Relaxed surfaces of Ga4AsSb3 (P3m1)

Miller indices refer to the conventional cell with roughly a = 4.2 Å, c = 14.0 Å. A slab's termination, or an adsorbate's site, needn't be the most stable one. Unless it was free, the lattice is the bulk crystal's, which may come from another functional.

A (10-10) slab (3 As, 12 Ga and 9 Sb atoms), relaxed in r2SCAN+rVV10 with the first 8 atoms held:
24
Lattice="4.2245 0 0 0 13.9494 0 0 0 22.8166" pbc="T T F"
As 0 2.42 10.799
Ga 0 6.751 10.799
Sb 0 9.396 10.799
Ga 0 13.905 10.799
Ga 2.112 3.164 12.018
Sb 2.112 5.822 12.018
Ga 2.112 10.326 12.018
Sb 2.112 12.967 12.018
Sb 2.112 9.586 6.768
As 2.112 2.583 7.174
Ga 2.112 7.173 7.616
Ga 2.112 0.301 7.714
Sb 0 5.82 8.298
Ga 0 10.165 8.255
Sb 0 12.875 8.313
Ga 0 3.114 8.417
As 2.112 2.368 14.368
Sb 2.112 9.349 14.528
Ga 2.112 13.787 14.533
Ga 2.112 6.616 14.55
Ga 0 3.557 14.983
Ga 0 10.734 15.188
Sb 0 5.922 15.993
Sb 0 13.168 16.004

A (11-20) slab (5 As, 20 Ga and 15 Sb atoms), relaxed in r2SCAN+rVV10:
40
Lattice="7.3171 0 0 0 13.9494 0 0 0 22.729" pbc="T T F"
Sb 5.052 5.785 6.839
Sb 2.288 9.377 6.812
Sb 5.024 13.002 6.814
As 2.399 2.447 7.238
Ga 4.492 10.548 7.537
Ga 2.833 6.929 7.559
Ga 2.83 0.137 7.65
Ga 4.532 3.43 7.832
Ga 6.009 6.683 9.145
Ga 1.296 10.215 9.133
Sb 1.174 5.776 9.228
Sb 6.114 9.34 9.2
Sb 1.154 12.869 9.219
Ga 5.995 13.819 9.155
As 6.14 2.343 9.341
Ga 1.256 3.107 9.314
As 2.438 2.342 11.365
Ga 4.869 3.096 11.365
Sb 4.876 5.778 11.365
Ga 2.411 6.701 11.365
Sb 2.424 9.348 11.365
Ga 4.894 10.247 11.365
Sb 4.862 12.899 11.365
Ga 2.388 13.809 11.365
As 6.14 2.343 13.388
Ga 1.256 3.107 13.415
Sb 1.174 5.776 13.501
Sb 6.114 9.34 13.529
Sb 1.154 12.869 13.51
Ga 6.009 6.683 13.584
Ga 1.296 10.215 13.596
Ga 5.995 13.819 13.574
Ga 4.532 3.43 14.897
Ga 2.83 0.137 15.079
Ga 2.833 6.929 15.17
Ga 4.492 10.548 15.192
As 2.399 2.447 15.491
Sb 5.052 5.785 15.89
Sb 2.288 9.377 15.917
Sb 5.024 13.002 15.915

A (11-21) slab (10 As, 40 Ga and 30 Sb atoms), relaxed in r2SCAN+rVV10 with the first 30 atoms held:
80
Lattice="14.575 0 0 -3.6734 14.1656 0 0 0 24.7222" pbc="T T F"
As 0.479 5.164 10.668
As -1.358 12.246 10.668
Ga 1.804 2.987 10.78
Ga -0.033 10.07 10.78
Sb 4.347 3.647 11.178
Sb 2.511 10.73 11.178
Ga 4.625 6.239 11.317
Ga 2.788 13.321 11.317
Sb 7.156 6.895 11.713
Sb 5.319 13.978 11.713
Ga 8.658 4.765 11.852
Ga 6.822 11.848 11.852
Sb 11.186 5.42 12.248
Sb 9.35 12.503 12.248
Ga 13.308 0.931 12.388
Ga 11.471 8.014 12.388
As 1.091 1.543 12.757
As -0.745 8.626 12.757
Ga 0.579 6.449 12.868
Ga -1.258 13.532 12.868
Sb 4.96 0.026 13.266
Sb 3.123 7.109 13.266
Ga 5.237 2.618 13.405
Ga 3.4 9.701 13.405
Sb 7.768 3.274 13.801
Sb 5.931 10.357 13.801
Ga 9.271 1.144 13.941
Ga 7.434 8.227 13.941
Sb 11.798 1.8 14.336
Sb 9.962 8.882 14.336
Sb 7.455 7.127 7.308
Sb 5.81 14.028 7.295
Sb 10.203 12.518 7.748
Sb 11.93 5.473 7.778
Ga 9.319 5.586 8.032
Ga 4.008 12.208 8.093
Ga 7.628 12.389 8.14
As 1.782 1.796 8.625
As -0.074 8.881 8.634
Ga 14.208 0.726 8.728
Ga 12.36 7.84 8.74
Sb 5.69 0.001 8.838
Sb 3.938 7.215 8.86
Ga 4.045 9.878 9.188
Ga 1.39 7.098 9.402
Ga -0.547 14.107 9.359
Sb 8.522 3.443 9.52
Ga 9.877 1.146 9.619
Ga 6.102 2.482 9.602
Ga 8.06 8.213 9.59
Sb 6.638 10.455 9.631
Sb 12.384 1.955 10.112
Sb 10.541 9.061 10.143
Ga 12.662 4.614 10.188
Ga 10.832 11.7 10.197
Ga 12.002 4.421 14.543
As -0.136 4.863 14.64
Ga 10.176 11.53 14.567
Ga -0.561 10.011 14.787
As -1.987 12.101 14.787
Ga 1.237 2.76 14.905
Sb 1.902 10.866 15.347
Sb 3.795 3.291 15.502
Ga 8.262 5.128 15.624
Ga 4.16 6.103 15.591
Ga 6.4 12.19 15.617
Ga 2.334 13.578 15.602
Ga 13.04 0.395 16.118
Ga 11.304 7.526 16.129
Sb 6.59 7.016 16.212
Sb 4.836 14.152 16.232
Ga 0.307 6.491 16.336
Ga -1.545 14.033 16.283
Sb 10.665 5.088 16.744
As -1.065 8.503 16.727
Sb 8.767 12.132 16.742
As 0.439 1.483 16.859
Ga 1.6 8.975 17.15
Sb 4.38 0.902 17.169
Sb 2.506 6.594 17.702

A (01-11) slab (6 As, 24 Ga and 18 Sb atoms), relaxed in r2SCAN+rVV10 with the first 16 atoms held:
48
Lattice="8.449 0 0 -2.1123 14.4212 0 0 0 24.0704" pbc="T T F"
As 0 3.578 10.679
As 4.225 3.578 10.679
Sb 2.112 7.178 10.995
Sb 6.337 7.178 10.995
Ga 0 1.194 11.304
Ga 4.225 1.194 11.304
Ga 2.112 4.607 11.67
Ga 6.337 4.607 11.67
Sb 2.112 11.254 12.448
Sb 6.337 11.254 12.448
Sb 2.112 0.597 12.721
Sb 6.337 0.597 12.721
Ga 2.112 8.696 13.119
Ga 6.337 8.696 13.119
Ga 0 12.463 13.392
Ga 4.225 12.463 13.392
As 2.159 2.655 7.113
As 6.367 2.97 7.179
Sb 3.658 6.276 7.427
Sb 0.948 6.194 8.009
Ga 6.366 0.871 8.239
Ga 0.133 3.636 8.176
Ga 4.156 3.748 8.176
Ga 2.142 0.651 8.284
Sb 4.252 10.345 8.508
Sb 0.018 10.473 8.539
Sb 2.196 13.979 9.181
Sb 6.309 13.982 9.18
Ga 4.214 7.903 9.504
Ga -0.031 8.11 9.626
Ga 2.185 11.334 9.799
Ga 6.312 11.342 9.801
As 2.144 4.434 14.161
As 6.39 4.393 14.155
Ga 4.29 5.636 14.474
Ga 0.028 5.702 14.521
Sb 4.202 8.211 14.692
Sb -0.002 8.289 14.704
Ga 2.133 2.016 14.951
Ga 6.367 1.979 14.967
Sb -0.052 12.129 16.065
Sb 4.257 12.203 16.092
Ga 5.727 9.861 16.301
Ga 2.055 13.643 16.336
Ga 6.349 13.75 16.329
Sb 4.243 1.786 16.545
Sb 0.032 1.882 16.554
Ga -0.315 9.501 17.298
